Relaxed crystal structures

AgAuS2 (C2/m), relaxed in optB86b-vdW:
{"group": "C2/m", "cell": {"a": 7.61, "b": 3.552, "c": 6.516, "beta": 112.9}, "sites": [["Ag", "2a", 0, 0, 0], ["Au", "2d", 0, 0.5, 0.5], ["S", "4i", 0.1649, 0, 0.7459]]}

TlBiS2 (R-3m), relaxed in optB86b-vdW:
{"group": "R-3m", "cell": {"a": 4.115, "c": 22.057}, "sites": [["Tl", "3a", 0, 0, 0], ["Bi", "3b", 0, 0, 0.5], ["S", "6c", 0, 0, 0.2381]]}

BiInS2 (R-3m), relaxed in optB86b-vdW:
{"group": "R-3m", "cell": {"a": 4.115, "c": 21.183}, "sites": [["In", "3a", 0, 0, 0], ["Bi", "3b", 0, 0, 0.5], ["S", "6c", 0, 0, 0.2424]]}

BiInS2 (P21/m), relaxed in optB86b-vdW:
{"group": "P2_1/m", "cell": {"a": 6.516, "b": 3.807, "c": 8.767, "beta": 105.37}, "sites": [["Bi", "2e", 0.2093, 0.25, 0.0028], ["In", "2e", 0.749, 0.25, 0.4925], ["S", "2e", 0.1392, 0.25, 0.6759], ["S", "2e", 0.3493, 0.25, 0.3318]]}

BiInS2 (P-3m1), relaxed in optB86b-vdW:
{"group": "P-3m1", "cell": {"a": 4, "c": 7.682}, "sites": [["Bi", "1a", 0, 0, 0], ["In", "1b", 0, 0, 0.5], ["S", "2d", "1/3", "2/3", 0.2177]]}

HgPoS2 (R-3m), relaxed in optB86b-vdW:
{"group": "R-3m", "cell": {"a": 3.92, "c": 25.147}, "sites": [["Hg", "3a", 0, 0, 0], ["Po", "3b", 0, 0, 0.5], ["S", "6c", 0, 0, 0.2304]]}

TlAuS2 (I-42d), relaxed in optB86b-vdW:
{"group": "I-42d", "cell": {"a": 5.856, "c": 11.945}, "sites": [["Au", "4a", 0, 0, 0], ["Tl", "4b", 0, 0, 0.5], ["S", "8d", 0.2298, 0.25, 0.125]]}

BiInS2 (P63/mmc), relaxed in optB86b-vdW:
{"group": "P6_3/mmc", "cell": {"a": 4.066, "c": 14.572}, "sites": [["Bi", "2a", 0, 0, 0], ["In", "2d", "1/3", "2/3", 0.75], ["S", "4f", "1/3", "2/3", 0.1112]]}

PbSnS2 (R-3m), relaxed in r2SCAN:
{"group": "R-3m", "cell": {"a": 4.171, "c": 20.436}, "sites": [["Pb", "3a", 0, 0, 0], ["Sn", "3b", 0, 0, 0.5], ["S", "6c", 0, 0, 0.2472]]}

BiInS2 (R-3m), relaxed in optB86b-vdW:
{"group": "R-3m", "cell": {"a": 4.05, "c": 44.548}, "sites": [["Bi", "3a", 0, 0, 0], ["Bi", "3b", 0, 0, 0.5], ["In", "6c", 0, 0, 0.085], ["S", "6c", 0, 0, 0.3704], ["S", "6c", 0, 0, 0.2033]]}
